Relaxed structures: F-43m ZnS(110) on Fm-3m Na2O(110)

3 cells of ZnS(110) on 3 of Na2O(110), with [1-1-2] along [1-1-2]; the film is strained by +1.7% and +1.7% in the plane and −1.1% along its normal. The learned potential PET-MAD placed the film on the substrate, for up to three pairs of terminations. DFT then relaxed up to 6 Å on each side of the interface, with the rest of the substrate held and the rest of the film rigid, and the same atoms of each slab alone.

The interface (60 Na, 30 O, 30 S and 30 Zn atoms), relaxed in r2SCAN+rVV10:
150
Lattice="3.8615 5.461 0 -7.723 5.461 0 0 0 50.4" pbc="T T F"
Na 0.003 1.464 6.943
Na -3.86 3.99 6.947
Na 0.002 3.99 6.947
Na -3.859 6.925 6.943
Na 0.003 6.925 6.943
Na -3.86 9.451 6.947
O -1.929 2.729 7.098
O -5.791 8.19 7.098
O -1.929 8.19 7.098
O 0 -0.001 8.834
O -3.861 5.46 8.834
O 0 5.46 8.834
Na -5.792 4.098 8.918
Na -1.931 4.098 8.918
Na 1.931 4.098 8.918
Na -5.791 6.821 8.92
Na -1.93 6.821 8.92
Na 1.932 6.821 8.92
Na 0 1.367 10.829
O -1.929 2.73 10.847
Na -3.862 4.093 10.83
Na 0 4.093 10.83
Na -3.861 6.829 10.829
Na 0 6.829 10.829
O -5.791 8.191 10.847
O -1.929 8.191 10.847
Na -3.862 9.554 10.83
O 0 0 12.749
Na -1.931 1.365 12.749
Na -5.792 4.096 12.749
Na -1.931 4.096 12.749
Na 1.931 4.096 12.749
O -3.861 5.461 12.749
O 0 5.461 12.749
Na -5.792 6.826 12.749
Na -1.931 6.826 12.749
Na 0 1.365 14.68
O -1.931 2.73 14.68
O 1.931 2.73 14.68
Na -3.861 4.096 14.68
Na 0 4.096 14.68
Na -3.861 6.826 14.68
Na 0 6.826 14.68
O -1.931 8.191 14.68
Na -3.861 9.557 14.68
O 0 0 16.611
Na -1.931 1.365 16.611
Na -5.792 4.096 16.611
Na -1.931 4.096 16.611
Na 1.931 4.096 16.611
O -3.861 5.461 16.611
O 0 5.461 16.611
Na -5.792 6.826 16.611
Na -1.931 6.826 16.611
Na 0 1.365 18.541
O -1.931 2.73 18.541
O 1.931 2.73 18.541
Na -3.861 4.096 18.541
Na 0 4.096 18.541
Na -3.861 6.826 18.541
Na 0 6.826 18.541
O -1.931 8.191 18.541
Na -3.861 9.557 18.541
O -7.715 5.465 20.36
Na -5.769 6.829 20.45
Na -1.927 9.552 20.439
Na -1.936 4.113 20.51
Na 1.924 4.122 20.457
O -3.882 5.438 20.486
O 0.011 5.477 20.525
Na -1.918 6.804 20.541
Na 1.9 6.844 20.483
Na 0.025 1.434 22.201
Na -3.819 9.53 22.229
O -1.891 2.801 22.438
O 1.944 2.784 22.417
Na -3.983 3.997 22.428
Na 0.04 4.13 22.448
Na -3.934 6.764 22.438
O -1.985 8.064 22.49
Na 0.082 6.867 22.59
O -7.631 5.528 23.862
Na 2.125 4.284 24.249
Na -1.931 4.18 24.288
O -4.052 5.225 24.286
Na -5.849 6.745 24.34
Na -1.46 1.488 24.526
O -0.069 5.606 24.515
Na -2.066 6.784 24.456
Na -2.281 9.507 24.46
Zn -4.023 4.965 26.208
Zn 0.309 6.116 26.33
S -2.759 3.055 26.523
S -3.846 7.3 26.479
S 2.413 5.187 26.734
Zn -5.552 8.522 27.269
S -5.733 4.366 28.19
S -0.872 5.969 28.332
Zn -1.54 3.704 28.362
Zn -2.554 7.595 28.409
Zn 0.024 0.114 28.452
S 0.45 2.4 28.5
Zn -4.598 4.73 30.206
Zn 0.516 6.474 30.189
S -3.939 7.013 30.232
Zn 1.87 2.897 30.334
S -2.742 3.286 30.295
S 2.469 5.148 30.284
Zn -0.088 0.153 32.133
S 0.533 2.421 32.133
Zn -1.375 3.794 32.133
S -5.903 4.241 32.133
S -0.754 6.061 32.133
Zn -2.662 7.434 32.133
Zn 1.843 2.884 34.01
S -2.685 3.331 34.01
Zn -4.593 4.704 34.01
S 2.464 5.151 34.01
Zn 0.556 6.524 34.01
S -3.972 6.972 34.01
Zn -0.088 0.153 35.887
S 0.533 2.421 35.887
Zn -1.375 3.794 35.887
S -5.903 4.241 35.887
S -0.754 6.061 35.887
Zn -2.662 7.434 35.887
Zn 1.843 2.884 37.765
S -2.685 3.331 37.765
Zn -4.593 4.704 37.765
S 2.464 5.151 37.765
Zn 0.556 6.524 37.765
S -3.972 6.972 37.765
Zn -0.082 0.157 39.617
Zn -1.369 3.798 39.617
Zn -2.656 7.438 39.617
S 0.546 2.427 39.657
S -5.89 4.247 39.657
S -0.741 6.068 39.657
S -2.684 3.333 41.509
S 2.464 5.153 41.509
S -3.972 6.974 41.509
Zn 1.843 2.886 41.591
Zn -4.593 4.706 41.591
Zn 0.556 6.526 41.591
Zn -1.016 3.925 42.945
Zn -7.452 5.745 42.945
Zn -2.303 7.565 42.945
S 0.606 2.449 43.49
S -5.83 4.269 43.49
S -0.681 6.09 43.49

The strained slab of F-43m ZnS(110) alone (30 S and 30 Zn atoms), relaxed in r2SCAN+rVV10:
60
Lattice="3.8615 5.461 0 -7.723 5.461 0 0 0 30.24" pbc="T T F"
S -2.613 3.357 6.578
S 2.537 5.177 6.577
S -3.899 6.998 6.578
Zn -4.233 4.834 7.123
Zn 0.917 6.653 7.123
Zn -5.519 8.473 7.123
Zn -0.086 0.151 8.477
Zn -1.373 3.793 8.477
Zn -2.66 7.432 8.478
S 0.534 2.419 8.564
S -5.901 4.239 8.565
S -0.752 6.06 8.564
S -2.668 3.335 10.414
S 2.48 5.155 10.414
S -3.956 6.976 10.414
Zn 1.853 2.885 10.453
Zn -4.583 4.705 10.453
Zn 0.566 6.526 10.453
Zn -0.089 0.149 12.306
S 0.532 2.417 12.306
Zn -1.376 3.789 12.306
S -5.904 4.237 12.306
S -0.755 6.057 12.306
Zn -2.663 7.43 12.306
Zn 1.842 2.879 14.183
S -2.686 3.327 14.183
Zn -4.594 4.7 14.183
S 2.463 5.147 14.183
Zn 0.555 6.52 14.183
S -3.973 6.967 14.183
Zn -0.089 0.149 16.061
S 0.532 2.417 16.061
Zn -1.376 3.789 16.061
S -5.904 4.237 16.061
S -0.755 6.057 16.061
Zn -2.663 7.43 16.061
Zn 1.842 2.879 17.938
S -2.686 3.327 17.938
Zn -4.594 4.7 17.938
S 2.463 5.147 17.938
Zn 0.555 6.52 17.938
S -3.973 6.967 17.938
Zn -0.083 0.153 19.791
S 0.545 2.423 19.83
Zn -1.37 3.793 19.791
S -5.891 4.243 19.83
S -0.742 6.064 19.83
Zn -2.657 7.434 19.791
S -2.686 3.329 21.683
S 2.463 5.149 21.683
S -3.973 6.969 21.683
Zn 1.842 2.881 21.765
Zn -4.594 4.702 21.765
Zn 0.555 6.522 21.765
Zn -1.017 3.921 23.119
Zn -7.453 5.741 23.119
Zn -2.304 7.561 23.119
S 0.605 2.445 23.663
S -5.831 4.265 23.663
S -0.682 6.086 23.663
